Relaxed structures from a DFT study of the bcc Mo(001) / 6.7 Cl atoms per nm² / bcc Mo(001) junction

They can include metastable forms and reference structures, such as a clean host or a free molecule. Learned potentials proposed many of the starting structures, and made any amorphous part.

The stack (Cl4Mo84), relaxed in r2SCAN under constraints:
88
Lattice="7.0454 0 0 2.8181 8.4544 0 0 0 36" pbc="T T F"
Mo 4.932 0.705 6.5
Mo 0.705 2.114 6.5
Mo 3.523 3.523 6.5
Mo 6.341 4.932 6.5
Mo 2.114 6.341 6.5
Mo 4.932 7.75 6.5
Mo 0 0 8.075
Mo 2.818 1.409 8.075
Mo 5.636 2.818 8.075
Mo 1.409 4.227 8.075
Mo 4.227 5.636 8.075
Mo 7.045 7.045 8.075
Mo 4.932 0.705 9.651
Mo 0.705 2.114 9.651
Mo 3.523 3.523 9.651
Mo 6.341 4.932 9.651
Mo 2.114 6.341 9.651
Mo 4.932 7.75 9.651
Mo 2.825 1.401 11.207
Mo 5.636 2.812 11.231
Mo 1.411 4.226 11.213
Mo 4.23 5.631 11.228
Mo 7.043 7.042 11.234
Mo 2.821 8.449 11.212
Mo 4.928 0.728 12.8
Mo 0.728 2.08 12.782
Mo 3.516 3.522 12.766
Mo 6.338 4.92 12.782
Mo 9.161 6.366 12.798
Mo 4.937 7.756 12.813
Mo 2.85 1.389 14.318
Mo 1.44 4.2 14.326
Mo 5.649 2.798 14.383
Mo 4.228 5.61 14.365
Mo 7.026 7.039 14.399
Mo 9.832 8.423 14.395
Mo 3.581 3.546 15.823
Mo 4.879 0.614 15.916
Mo 6.241 5.092 15.931
Mo 2.111 6.33 15.935
Mo 4.915 7.824 15.985
Cl 7.378 3.028 16.136
Mo 4.163 5.601 17.515
Mo 6.98 6.922 17.539
Mo 9.669 8.187 17.566
Cl 1.784 1.096 17.779
Cl 5.456 2.609 18.298
Cl 2.513 3.838 18.335
Mo 9.062 6.171 19.093
Mo 4.897 0.43 19.202
Mo 6.199 4.856 19.155
Mo 4.877 7.585 19.151
Mo 4.202 5.462 20.706
Mo 6.973 6.83 20.698
Mo 9.736 8.252 20.701
Mo 2.732 1.165 20.806
Mo 5.555 2.626 20.782
Mo 1.376 4.061 20.781
Mo 7.662 1.923 22.238
Mo 3.468 3.33 22.247
Mo 9.078 6.134 22.25
Mo 4.841 0.515 22.284
Mo 6.286 4.724 22.273
Mo 4.865 7.555 22.254
Mo 6.972 6.841 23.84
Mo 9.795 8.266 23.848
Mo 2.755 1.211 23.872
Mo 5.563 2.619 23.861
Mo 8.366 4.023 23.867
Mo 4.146 5.421 23.85
Mo 4.857 0.505 25.414
Mo 7.675 1.914 25.414
Mo 3.448 3.323 25.414
Mo 6.266 4.732 25.414
Mo 9.084 6.141 25.414
Mo 4.857 7.55 25.414
Mo 2.743 1.209 26.99
Mo 5.561 2.619 26.99
Mo 8.379 4.028 26.99
Mo 4.152 5.437 26.99
Mo 6.97 6.846 26.99
Mo 9.788 8.255 26.99
Mo 4.857 0.505 28.565
Mo 7.675 1.914 28.565
Mo 3.448 3.323 28.565
Mo 6.266 4.732 28.565
Mo 9.084 6.141 28.565
Mo 4.857 7.55 28.565

The stack (Cl4Mo86), relaxed in r2SCAN under constraints:
90
Lattice="7.0454 0 0 2.8181 8.4544 0 0 0 36" pbc="T T F"
Mo 4.932 0.705 6.5
Mo 0.705 2.114 6.5
Mo 3.523 3.523 6.5
Mo 6.341 4.932 6.5
Mo 2.114 6.341 6.5
Mo 4.932 7.75 6.5
Mo 0 0 8.075
Mo 2.818 1.409 8.075
Mo 5.636 2.818 8.075
Mo 1.409 4.227 8.075
Mo 4.227 5.636 8.075
Mo 7.045 7.045 8.075
Mo 4.932 0.705 9.651
Mo 0.705 2.114 9.651
Mo 3.523 3.523 9.651
Mo 6.341 4.932 9.651
Mo 2.114 6.341 9.651
Mo 4.932 7.75 9.651
Mo 0.003 0 11.241
Mo 2.817 1.411 11.239
Mo 5.635 2.814 11.242
Mo 1.409 4.225 11.229
Mo 4.231 5.633 11.234
Mo 7.046 7.049 11.234
Mo 4.932 0.702 12.821
Mo 7.749 2.113 12.819
Mo 3.534 3.52 12.773
Mo 6.348 4.928 12.785
Mo 9.153 6.346 12.782
Mo 4.922 7.751 12.779
Mo 1.429 4.205 14.35
Mo 4.212 5.679 14.344
Mo 7.026 0.023 14.432
Mo 2.813 1.378 14.373
Mo 5.64 2.81 14.409
Mo 7.071 7.028 14.364
Mo 3.578 3.543 15.804
Mo 6.31 4.879 15.834
Mo 9.168 6.388 15.877
Mo 4.88 7.766 15.867
Mo 4.972 0.715 16.018
Mo 7.694 2.088 16.013
Cl 2.359 2.615 17.678
Mo 5.698 2.717 17.678
Cl 4.521 5.126 17.678
Cl 7.927 5.353 17.678
Cl 6.395 8.033 17.678
Mo 2.822 8.416 17.678
Mo 4.972 0.715 19.338
Mo 7.694 2.088 19.343
Mo 6.31 4.879 19.522
Mo 9.168 6.388 19.479
Mo 4.88 7.766 19.489
Mo 3.578 3.543 19.552
Mo 7.026 0.023 20.925
Mo 5.64 2.811 20.947
Mo 2.813 1.378 20.983
Mo 1.429 4.205 21.006
Mo 4.212 5.679 21.012
Mo 7.071 7.028 20.992
Mo 4.932 0.702 22.535
Mo 7.749 2.113 22.538
Mo 3.533 3.52 22.583
Mo 6.348 4.928 22.571
Mo 9.153 6.346 22.574
Mo 4.922 7.751 22.577
Mo 0.002 0.001 24.116
Mo 2.817 1.411 24.117
Mo 5.635 2.814 24.115
Mo 1.409 4.225 24.127
Mo 4.231 5.633 24.123
Mo 7.046 7.049 24.123
Mo 4.932 0.705 25.706
Mo 0.704 2.114 25.706
Mo 3.523 3.523 25.706
Mo 6.341 4.932 25.706
Mo 2.113 6.341 25.706
Mo 4.932 7.75 25.706
Mo 0 0 27.281
Mo 2.818 1.409 27.281
Mo 5.636 2.818 27.281
Mo 1.409 4.227 27.281
Mo 4.227 5.636 27.281
Mo 7.045 7.045 27.281
Mo 4.932 0.705 28.856
Mo 0.704 2.114 28.856
Mo 3.523 3.523 28.856
Mo 6.341 4.932 28.856
Mo 2.113 6.341 28.856
Mo 4.932 7.75 28.856

The stack (Cl4Mo88), relaxed in r2SCAN under constraints:
92
Lattice="7.0454 0 0 2.8181 8.4544 0 0 0 36" pbc="T T F"
Mo 4.932 0.705 6.5
Mo 0.705 2.114 6.5
Mo 3.523 3.523 6.5
Mo 6.341 4.932 6.5
Mo 2.114 6.341 6.5
Mo 4.932 7.75 6.5
Mo 0 0 8.075
Mo 2.818 1.409 8.075
Mo 5.636 2.818 8.075
Mo 1.409 4.227 8.075
Mo 4.227 5.636 8.075
Mo 7.045 7.045 8.075
Mo 4.932 0.705 9.651
Mo 0.705 2.114 9.651
Mo 3.523 3.523 9.651
Mo 6.341 4.932 9.651
Mo 2.114 6.341 9.651
Mo 4.932 7.75 9.651
Mo 0.003 0.004 11.17
Mo 2.815 1.408 11.19
Mo 5.622 2.82 11.191
Mo 8.449 4.228 11.202
Mo 4.232 5.639 11.204
Mo 7.047 7.049 11.212
Mo 4.933 0.726 12.786
Mo 0.722 2.105 12.797
Mo 3.521 3.52 12.817
Mo 6.35 4.922 12.835
Mo 9.136 6.342 12.799
Mo 4.955 7.752 12.796
Mo 2.884 1.426 14.239
Mo 5.696 2.881 14.229
Mo 9.812 8.407 14.195
Mo 1.425 4.225 14.334
Mo 4.182 5.661 14.303
Mo 7.005 6.991 14.375
Mo 3.505 3.88 15.988
Cl 1.407 0.57 16.132
Mo 6.232 4.963 16.087
Cl 8.451 7.976 16.185
Cl 3.928 1.63 16.607
Cl 6.747 2.674 16.554
Mo 1.913 5.685 16.657
Mo 4.647 6.776 16.756
Mo 8.206 3.656 18.35
Mo 3.977 4.981 18.426
Mo 6.73 6.423 18.394
Mo 2.455 0.767 18.492
Mo 5.391 2.239 18.542
Mo 9.513 7.762 18.505
Mo 4.618 0.088 19.942
Mo 3.204 2.898 19.949
Mo 6.068 4.305 19.94
Mo 8.851 5.726 19.904
Mo 4.638 7.128 19.923
Mo 7.454 1.465 19.953
Mo 8.159 3.597 21.531
Mo 3.928 5.008 21.538
Mo 6.754 6.417 21.541
Mo 2.526 0.783 21.555
Mo 5.34 2.189 21.575
Mo 9.58 7.826 21.554
Mo 4.633 0.078 23.086
Mo 7.454 1.487 23.089
Mo 3.231 2.897 23.091
Mo 6.05 4.305 23.086
Mo 8.861 5.712 23.083
Mo 4.632 7.119 23.088
Mo 2.523 0.782 24.69
Mo 5.343 2.192 24.699
Mo 8.16 3.601 24.686
Mo 3.933 5.01 24.685
Mo 6.751 6.418 24.688
Mo 9.568 7.824 24.69
Mo 4.637 0.076 26.248
Mo 7.455 1.485 26.248
Mo 3.228 2.894 26.248
Mo 6.046 4.303 26.248
Mo 8.864 5.712 26.248
Mo 4.637 7.121 26.248
Mo 2.523 0.781 27.823
Mo 5.341 2.19 27.823
Mo 8.159 3.599 27.823
Mo 3.932 5.008 27.823
Mo 6.75 6.417 27.823
Mo 9.568 7.826 27.823
Mo 4.637 0.076 29.398
Mo 7.455 1.485 29.398
Mo 3.228 2.894 29.398
Mo 6.046 4.303 29.398
Mo 8.864 5.712 29.398
Mo 4.637 7.121 29.398

The stack (Cl4Mo86, net moment 8.6 μB), relaxed in r2SCAN under constraints:
90
Lattice="7.0454 0 0 2.8181 8.4544 0 0 0 36" pbc="T T F"
Mo 4.932 0.705 6.5
Mo 0.705 2.114 6.5
Mo 3.523 3.523 6.5
Mo 6.341 4.932 6.5
Mo 2.114 6.341 6.5
Mo 4.932 7.75 6.5
Mo 0 0 8.075
Mo 2.818 1.409 8.075
Mo 5.636 2.818 8.075
Mo 1.409 4.227 8.075
Mo 4.227 5.636 8.075
Mo 7.045 7.045 8.075
Mo 4.932 0.705 9.651
Mo 0.705 2.114 9.651
Mo 3.523 3.523 9.651
Mo 6.341 4.932 9.651
Mo 2.114 6.341 9.651
Mo 4.932 7.75 9.651
Mo 2.818 1.406 11.221
Mo 5.636 2.818 11.213
Mo 1.409 4.23 11.221
Mo 4.226 5.641 11.239
Mo 7.045 7.045 11.225
Mo 2.819 8.45 11.239
Mo 4.933 0.698 12.808
Mo 7.744 2.113 12.77
Mo 3.529 3.523 12.77
Mo 6.339 4.938 12.808
Mo 9.154 6.342 12.821
Mo 4.937 7.749 12.821
Mo 2.852 1.418 14.328
Mo 5.636 2.818 14.326
Mo 8.42 4.218 14.328
Mo 7.03 0.005 14.409
Mo 4.242 5.631 14.409
Mo 7.045 7.045 14.415
Mo 7.714 2.114 15.812
Mo 3.558 3.523 15.812
Mo 4.916 0.687 15.959
Mo 6.356 4.949 15.959
Mo 9.128 6.335 16.039
Mo 4.963 7.755 16.039
Mo 5.636 2.818 17.316
Mo 4.349 5.695 17.628
Mo 7.045 7.045 17.597
Mo 9.742 8.396 17.628
Cl 1.982 1.179 17.674
Cl 2.246 4.457 17.674
Mo 5.001 0.516 19.243
Cl 3.947 2.663 19.216
Cl 7.325 2.973 19.217
Mo 6.271 5.12 19.243
Mo 2.149 6.307 19.272
Mo 4.897 7.784 19.272
Mo 7.045 7.045 20.837
Mo 4.254 5.645 20.858
Mo 9.837 8.446 20.858
Mo 5.636 2.818 21.009
Mo 2.836 1.375 21.057
Mo 8.436 4.262 21.057
Mo 9.155 6.368 22.436
Mo 4.936 7.723 22.436
Mo 4.91 0.711 22.47
Mo 0.732 2.065 22.504
Mo 3.495 3.571 22.504
Mo 6.363 4.925 22.47
Mo 7.045 7.045 24.037
Mo 0.009 0.004 24.051
Mo 2.835 1.403 24.091
Mo 5.636 2.818 24.059
Mo 8.437 4.234 24.091
Mo 4.218 5.633 24.051
Mo 4.932 0.705 25.62
Mo 0.705 2.114 25.62
Mo 3.523 3.523 25.62
Mo 6.341 4.932 25.62
Mo 2.114 6.341 25.62
Mo 4.932 7.75 25.62
Mo 0 0 27.196
Mo 2.818 1.409 27.196
Mo 5.636 2.818 27.196
Mo 1.409 4.227 27.196
Mo 4.227 5.636 27.196
Mo 7.045 7.045 27.196
Mo 4.932 0.705 28.771
Mo 0.705 2.114 28.771
Mo 3.523 3.523 28.771
Mo 6.341 4.932 28.771
Mo 2.114 6.341 28.771
Mo 4.932 7.75 28.771

The stack (Cl4Mo86, net moment 7.9 μB), relaxed in r2SCAN under constraints:
90
Lattice="7.0454 0 0 2.8181 8.4544 0 0 0 36" pbc="T T F"
Mo 4.932 0.705 6.5
Mo 0.705 2.114 6.5
Mo 3.523 3.523 6.5
Mo 6.341 4.932 6.5
Mo 2.114 6.341 6.5
Mo 4.932 7.75 6.5
Mo 0 0 8.075
Mo 2.818 1.409 8.075
Mo 5.636 2.818 8.075
Mo 1.409 4.227 8.075
Mo 4.227 5.636 8.075
Mo 7.045 7.045 8.075
Mo 4.932 0.705 9.651
Mo 0.705 2.114 9.651
Mo 3.523 3.523 9.651
Mo 6.341 4.932 9.651
Mo 2.114 6.341 9.651
Mo 4.932 7.75 9.651
Mo 2.816 1.405 11.224
Mo 5.639 2.813 11.21
Mo 1.418 4.217 11.193
Mo 4.223 5.632 11.229
Mo 7.044 7.039 11.211
Mo 2.818 8.447 11.228
Mo 4.928 0.726 12.814
Mo 0.705 2.098 12.797
Mo 3.507 3.536 12.829
Mo 6.356 4.894 12.77
Mo 9.154 6.354 12.79
Mo 4.94 7.742 12.8
Mo 8.433 4.227 14.229
Mo 7.071 7.056 14.341
Mo 2.799 1.399 14.382
Mo 5.612 2.768 14.387
Mo 4.247 5.598 14.371
Mo 2.837 8.438 14.385
Mo 2.274 6.416 15.948
Mo 4.939 0.704 15.97
Mo 7.706 2.113 15.955
Mo 3.474 3.427 16.033
Mo 4.894 7.89 15.98
Cl 5.962 5.744 16.089
Cl 8.336 4.324 16.679
Mo 0.016 0.015 17.529
Mo 2.784 1.381 17.582
Mo 5.476 2.702 17.575
Mo 4.08 5.619 17.734
Cl 7.078 6.911 18.485
Mo 4.908 0.712 19.098
Cl 6.728 4.153 19.069
Mo 0.764 1.977 19.181
Mo 3.453 3.545 19.208
Mo 2.267 6.398 19.235
Mo 4.94 7.737 19.223
Mo 7.049 0.034 20.77
Mo 2.813 1.408 20.781
Mo 5.591 2.856 20.803
Mo 8.449 4.217 20.825
Mo 4.204 5.635 20.837
Mo 7.043 7.031 20.95
Mo 4.924 0.688 22.339
Mo 7.744 2.122 22.369
Mo 3.533 3.508 22.36
Mo 6.326 4.964 22.409
Mo 2.141 6.327 22.373
Mo 4.928 7.763 22.372
Mo 7.042 0.004 23.938
Mo 2.812 1.417 23.945
Mo 5.638 2.823 23.951
Mo 1.411 4.233 23.95
Mo 4.22 5.639 23.969
Mo 7.037 7.056 23.992
Mo 4.933 0.706 25.521
Mo 0.706 2.115 25.521
Mo 3.524 3.524 25.521
Mo 6.342 4.934 25.521
Mo 2.115 6.343 25.521
Mo 4.933 7.752 25.521
Mo 0.002 0.002 27.097
Mo 2.82 1.411 27.097
Mo 5.638 2.82 27.097
Mo 1.411 4.229 27.097
Mo 4.229 5.638 27.097
Mo 7.047 7.047 27.097
Mo 4.933 0.706 28.672
Mo 0.706 2.115 28.672
Mo 3.524 3.524 28.672
Mo 6.342 4.934 28.672
Mo 2.115 6.343 28.672
Mo 4.933 7.752 28.672

The stack (Cl4Mo87, net moment 6.9 μB), relaxed in r2SCAN under constraints:
91
Lattice="7.0454 0 0 2.8181 8.4544 0 0 0 36" pbc="T T F"
Mo 4.932 0.705 6.5
Mo 0.705 2.114 6.5
Mo 3.523 3.523 6.5
Mo 6.341 4.932 6.5
Mo 2.114 6.341 6.5
Mo 4.932 7.75 6.5
Mo 0 0 8.075
Mo 2.818 1.409 8.075
Mo 5.636 2.818 8.075
Mo 1.409 4.227 8.075
Mo 4.227 5.636 8.075
Mo 7.045 7.045 8.075
Mo 4.932 0.705 9.651
Mo 0.705 2.114 9.651
Mo 3.523 3.523 9.651
Mo 6.341 4.932 9.651
Mo 2.114 6.341 9.651
Mo 4.932 7.75 9.651
Mo 2.825 1.401 11.16
Mo 5.629 2.826 11.16
Mo 8.439 4.234 11.209
Mo 4.222 5.636 11.224
Mo 7.051 7.046 11.224
Mo 2.834 8.448 11.209
Mo 0.705 2.114 12.746
Mo 4.939 0.692 12.752
Mo 3.515 3.535 12.752
Mo 6.357 4.945 12.844
Mo 4.915 7.736 12.844
Mo 2.114 6.341 12.873
Mo 2.803 1.39 14.136
Mo 5.651 2.837 14.136
Mo 8.428 4.293 14.371
Mo 4.198 5.628 14.425
Mo 7.075 7.054 14.425
Mo 2.845 8.389 14.371
Cl 3.957 0.478 16.112
Cl 6.474 1.566 16.114
Cl 1.981 2.66 16.114
Cl 4.498 3.749 16.112
Mo 6.465 5.081 16.122
Mo 2.113 6.341 16.116
Mo 4.808 7.6 16.123
Mo 8.425 4.297 17.844
Mo 4.194 5.622 17.793
Mo 7.079 7.06 17.794
Mo 2.848 8.384 17.844
Mo 2.798 1.394 18.089
Mo 5.656 2.833 18.089
Mo 6.359 4.944 19.382
Mo 2.113 6.341 19.356
Mo 4.913 7.737 19.382
Mo 4.936 0.692 19.483
Mo 0.704 2.113 19.49
Mo 3.518 3.535 19.483
Mo 8.44 4.234 21.022
Mo 4.221 5.637 21.002
Mo 7.052 7.045 21.002
Mo 2.833 8.448 21.022
Mo 2.825 1.402 21.079
Mo 5.629 2.825 21.079
Mo 4.928 0.697 22.586
Mo 0.704 2.113 22.588
Mo 3.526 3.529 22.586
Mo 6.343 4.94 22.565
Mo 2.113 6.341 22.565
Mo 4.929 7.741 22.565
Mo 2.819 1.408 24.183
Mo 5.636 2.819 24.183
Mo 8.452 4.231 24.17
Mo 4.227 5.637 24.171
Mo 7.046 7.044 24.171
Mo 2.82 8.45 24.17
Mo 4.932 0.704 25.735
Mo 0.704 2.113 25.735
Mo 3.523 3.522 25.735
Mo 6.341 4.932 25.735
Mo 2.113 6.341 25.735
Mo 4.932 7.75 25.735
Mo 0 0 27.311
Mo 2.818 1.409 27.311
Mo 5.636 2.818 27.311
Mo 1.409 4.227 27.311
Mo 4.227 5.636 27.311
Mo 7.045 7.045 27.311
Mo 4.932 0.704 28.886
Mo 0.704 2.113 28.886
Mo 3.523 3.522 28.886
Mo 6.341 4.932 28.886
Mo 2.113 6.341 28.886
Mo 4.932 7.75 28.886

One of the parted halves (Cl2Mo46), relaxed in r2SCAN with the first 18 atoms held:
48
Lattice="7.0454 0 0 2.8181 8.4544 0 0 0 36" pbc="T T F"
Mo 4.932 0.705 6.5
Mo 0.705 2.114 6.5
Mo 3.523 3.523 6.5
Mo 6.341 4.932 6.5
Mo 2.114 6.341 6.5
Mo 4.932 7.75 6.5
Mo 0 0 8.075
Mo 2.818 1.409 8.075
Mo 5.636 2.818 8.075
Mo 1.409 4.227 8.075
Mo 4.227 5.636 8.075
Mo 7.045 7.045 8.075
Mo 4.932 0.705 9.651
Mo 0.705 2.114 9.651
Mo 3.523 3.523 9.651
Mo 6.341 4.932 9.651
Mo 2.114 6.341 9.651
Mo 4.932 7.75 9.651
Mo 0 0 11.218
Mo 2.815 1.411 11.212
Mo 5.637 2.82 11.211
Mo 1.413 4.228 11.211
Mo 4.229 5.638 11.219
Mo 7.046 7.045 11.198
Mo 4.929 0.711 12.811
Mo 0.71 2.12 12.793
Mo 3.518 3.52 12.788
Mo 6.343 4.925 12.812
Mo 9.15 6.335 12.805
Mo 4.94 7.757 12.811
Mo 5.639 2.813 14.329
Mo 7.038 7.044 14.315
Mo 7.034 0.008 14.361
Mo 2.792 1.41 14.366
Mo 1.422 4.218 14.362
Mo 4.243 5.637 14.359
Mo 7.664 2.075 15.938
Mo 3.597 3.539 15.875
Mo 2.126 6.359 15.946
Mo 4.907 0.679 15.951
Mo 6.359 4.96 15.95
Mo 4.937 7.746 15.998
Mo 5.591 2.872 17.304
Mo 7.086 7.102 17.343
Mo 4.327 5.635 17.375
Mo 9.8 8.384 17.358
Cl 4.916 4.203 19.314
Cl 8.412 7.737 19.358

One of the parted halves (Cl2Mo40), relaxed in r2SCAN with the first 18 atoms held:
42
Lattice="7.0454 0 0 2.8181 8.4544 0 0 0 36" pbc="T T F"
Mo 4.932 0.705 25.62
Mo 0.705 2.114 25.62
Mo 3.523 3.523 25.62
Mo 6.341 4.932 25.62
Mo 2.114 6.341 25.62
Mo 4.932 7.75 25.62
Mo 0 0 27.196
Mo 2.818 1.409 27.196
Mo 5.636 2.818 27.196
Mo 1.409 4.227 27.196
Mo 4.227 5.636 27.196
Mo 7.045 7.045 27.196
Mo 4.932 0.705 28.771
Mo 0.705 2.114 28.771
Mo 3.523 3.523 28.771
Mo 6.341 4.932 28.771
Mo 2.114 6.341 28.771
Mo 4.932 7.75 28.771
Cl 3.521 7.048 17.5
Cl 5.635 2.814 18.255
Mo 4.87 0.728 19.512
Mo 6.394 4.905 19.513
Mo 9.154 6.462 19.476
Mo 4.937 7.631 19.476
Mo 2.851 1.316 20.935
Mo 5.635 2.818 20.901
Mo 8.418 4.32 20.933
Mo 4.27 5.654 20.913
Mo 7.045 7.045 20.898
Mo 9.82 8.435 20.915
Mo 7.743 2.127 22.431
Mo 3.529 3.509 22.43
Mo 4.904 0.7 22.496
Mo 6.368 4.936 22.496
Mo 2.112 6.335 22.497
Mo 4.932 7.755 22.496
Mo 5.636 2.818 24.029
Mo 0.016 0.021 24.055
Mo 2.832 1.425 24.067
Mo 8.44 4.211 24.066
Mo 4.211 5.615 24.054
Mo 7.045 7.045 24.057

One of the parted halves (ClMo46), relaxed in r2SCAN with the first 18 atoms held:
47
Lattice="7.0454 0 0 2.8181 8.4544 0 0 0 36" pbc="T T F"
Mo 4.932 0.705 6.5
Mo 0.705 2.114 6.5
Mo 3.523 3.523 6.5
Mo 6.341 4.932 6.5
Mo 2.114 6.341 6.5
Mo 4.932 7.75 6.5
Mo 0 0 8.075
Mo 2.818 1.409 8.075
Mo 5.636 2.818 8.075
Mo 1.409 4.227 8.075
Mo 4.227 5.636 8.075
Mo 7.045 7.045 8.075
Mo 4.932 0.705 9.651
Mo 0.705 2.114 9.651
Mo 3.523 3.523 9.651
Mo 6.341 4.932 9.651
Mo 2.114 6.341 9.651
Mo 4.932 7.75 9.651
Mo 7.044 -0.001 11.215
Mo 2.814 1.411 11.209
Mo 5.636 2.817 11.209
Mo 1.412 4.227 11.209
Mo 4.227 5.638 11.218
Mo 7.046 7.045 11.194
Mo 4.928 0.711 12.812
Mo 0.711 2.118 12.791
Mo 3.518 3.518 12.789
Mo 6.344 4.925 12.808
Mo 9.151 6.333 12.807
Mo 4.94 7.758 12.806
Mo 5.64 2.81 14.332
Mo 7.048 7.047 14.306
Mo 7.03 0.004 14.352
Mo 2.806 1.408 14.36
Mo 1.421 4.222 14.37
Mo 4.237 5.634 14.357
Mo 7.68 2.086 15.928
Mo 3.587 3.542 15.885
Mo 6.357 4.958 15.946
Mo 4.921 0.677 15.988
Mo 2.119 6.356 15.984
Mo 4.941 7.739 15.971
Mo 0.034 0.003 17.285
Mo 5.593 2.862 17.309
Mo 7.03 7.049 17.285
Mo 4.265 5.609 17.37
Cl 4.813 4.162 19.316

One of the parted halves (Cl3Mo40), relaxed in r2SCAN with the first 18 atoms held:
43
Lattice="7.0454 0 0 2.8181 8.4544 0 0 0 36" pbc="T T F"
Mo 4.932 0.705 25.62
Mo 0.705 2.114 25.62
Mo 3.523 3.523 25.62
Mo 6.341 4.932 25.62
Mo 2.114 6.341 25.62
Mo 4.932 7.75 25.62
Mo 0 0 27.196
Mo 2.818 1.409 27.196
Mo 5.636 2.818 27.196
Mo 1.409 4.227 27.196
Mo 4.227 5.636 27.196
Mo 7.045 7.045 27.196
Mo 4.932 0.705 28.771
Mo 0.705 2.114 28.771
Mo 3.523 3.523 28.771
Mo 6.341 4.932 28.771
Mo 2.114 6.341 28.771
Mo 4.932 7.75 28.771
Cl 3.282 0.153 17.511
Cl 7.992 5.488 17.508
Cl 5.627 2.822 18.279
Mo 4.835 0.705 19.48
Mo 6.442 4.929 19.481
Mo 9.087 6.37 19.5
Mo 4.998 7.727 19.5
Mo 5.636 2.818 20.867
Mo 4.237 5.658 20.853
Mo 7.045 7.045 20.936
Mo 9.854 8.436 20.853
Mo 2.847 1.343 20.986
Mo 8.421 4.292 20.986
Mo 7.73 2.113 22.434
Mo 3.541 3.524 22.433
Mo 4.923 0.702 22.49
Mo 6.348 4.935 22.489
Mo 2.123 6.339 22.505
Mo 4.92 7.752 22.506
Mo 0.012 0.02 24.044
Mo 5.636 2.818 24.022
Mo 4.214 5.617 24.044
Mo 2.833 1.424 24.072
Mo 8.439 4.213 24.072
Mo 7.045 7.045 24.059

One of the parted halves (Cl2Mo50), relaxed in r2SCAN with the first 18 atoms held:
52
Lattice="7.0454 0 0 2.8181 8.4544 0 0 0 36" pbc="T T F"
Mo 4.932 0.705 6.5
Mo 0.705 2.114 6.5
Mo 3.523 3.523 6.5
Mo 6.341 4.932 6.5
Mo 2.114 6.341 6.5
Mo 4.932 7.75 6.5
Mo 0 0 8.075
Mo 2.818 1.409 8.075
Mo 5.636 2.818 8.075
Mo 1.409 4.227 8.075
Mo 4.227 5.636 8.075
Mo 7.045 7.045 8.075
Mo 4.932 0.705 9.651
Mo 0.705 2.114 9.651
Mo 3.523 3.523 9.651
Mo 6.341 4.932 9.651
Mo 2.114 6.341 9.651
Mo 4.932 7.75 9.651
Mo -0.001 0 11.214
Mo 2.818 1.409 11.22
Mo 5.637 2.816 11.204
Mo 8.452 4.227 11.216
Mo 4.225 5.636 11.217
Mo 7.044 7.044 11.21
Mo 4.928 0.706 12.812
Mo 7.746 2.113 12.816
Mo 3.526 3.517 12.813
Mo 6.346 4.927 12.817
Mo 2.118 6.338 12.793
Mo 4.932 7.753 12.792
Mo 5.641 2.821 14.321
Mo 0.015 0.02 14.353
Mo 2.82 1.422 14.37
Mo 8.436 4.21 14.354
Mo 4.219 5.627 14.355
Mo 7.044 7.039 14.355
Mo 2.112 6.324 15.91
Mo 4.926 7.748 15.916
Mo 4.906 0.717 15.967
Mo 7.736 2.124 16.005
Mo 3.533 3.518 15.96
Mo 6.372 4.92 15.998
Mo 5.481 2.734 17.405
Mo 1.469 4.366 17.44
Mo 2.835 8.38 17.442
Mo 2.787 1.317 17.527
Mo 4.244 5.723 17.451
Mo 7.042 7.043 17.524
Mo 2.169 6.424 18.857
Mo 4.902 7.675 18.876
Cl 4.219 2.202 19.451
Cl 3.537 7.024 20.893

One of the parted halves (Cl2Mo36), relaxed in r2SCAN with the first 18 atoms held:
38
Lattice="7.0454 0 0 2.8181 8.4544 0 0 0 36" pbc="T T F"
Mo 4.932 0.705 25.62
Mo 0.705 2.114 25.62
Mo 3.523 3.523 25.62
Mo 6.341 4.932 25.62
Mo 2.114 6.341 25.62
Mo 4.932 7.75 25.62
Mo 0 0 27.196
Mo 2.818 1.409 27.196
Mo 5.636 2.818 27.196
Mo 1.409 4.227 27.196
Mo 4.227 5.636 27.196
Mo 7.045 7.045 27.196
Mo 4.932 0.705 28.771
Mo 0.705 2.114 28.771
Mo 3.523 3.523 28.771
Mo 6.341 4.932 28.771
Mo 2.114 6.341 28.771
Mo 4.932 7.75 28.771
Cl 4.38 2.034 18.993
Cl 3.514 7.069 19.023
Mo 2.989 1.618 20.995
Mo 5.748 2.764 20.959
Mo 8.177 4.042 21.035
Mo 4.177 5.757 21.02
Mo 2.822 8.453 21.013
Mo 7.1 6.975 21.097
Mo 4.944 7.759 22.448
Mo 4.941 0.694 22.463
Mo 0.721 2.071 22.479
Mo 3.528 3.544 22.454
Mo 6.314 4.962 22.461
Mo 9.159 6.349 22.459
Mo 2.823 1.409 24.091
Mo 5.631 2.818 24.063
Mo 8.448 4.225 24.068
Mo 4.226 5.643 24.097
Mo 7.043 7.049 24.104
Mo 2.824 8.446 24.083

One of the parted halves (Cl2Mo46), relaxed in r2SCAN with the first 18 atoms held:
48
Lattice="7.0454 0 0 2.8181 8.4544 0 0 0 36" pbc="T T F"
Mo 4.932 0.705 6.5
Mo 0.705 2.114 6.5
Mo 3.523 3.523 6.5
Mo 6.341 4.932 6.5
Mo 2.114 6.341 6.5
Mo 4.932 7.75 6.5
Mo 0 0 8.075
Mo 2.818 1.409 8.075
Mo 5.636 2.818 8.075
Mo 1.409 4.227 8.075
Mo 4.227 5.636 8.075
Mo 7.045 7.045 8.075
Mo 4.932 0.705 9.651
Mo 0.705 2.114 9.651
Mo 3.523 3.523 9.651
Mo 6.341 4.932 9.651
Mo 2.114 6.341 9.651
Mo 4.932 7.75 9.651
Mo 0 0 11.218
Mo 2.815 1.411 11.212
Mo 5.637 2.82 11.211
Mo 1.413 4.228 11.211
Mo 4.229 5.638 11.219
Mo 7.046 7.045 11.198
Mo 4.929 0.711 12.811
Mo 0.71 2.12 12.793
Mo 3.518 3.52 12.789
Mo 6.343 4.924 12.812
Mo 9.15 6.334 12.805
Mo 4.941 7.757 12.811
Mo 5.639 2.813 14.329
Mo 7.038 7.044 14.315
Mo 7.034 0.008 14.361
Mo 2.792 1.41 14.366
Mo 1.422 4.218 14.362
Mo 4.244 5.637 14.359
Mo 7.664 2.074 15.938
Mo 3.597 3.54 15.877
Mo 2.126 6.359 15.946
Mo 4.906 0.679 15.95
Mo 6.36 4.96 15.95
Mo 4.937 7.746 15.997
Mo 5.591 2.871 17.305
Mo 7.087 7.102 17.343
Mo 4.327 5.632 17.374
Mo 9.8 8.384 17.357
Cl 4.917 4.202 19.315
Cl 8.41 7.742 19.358
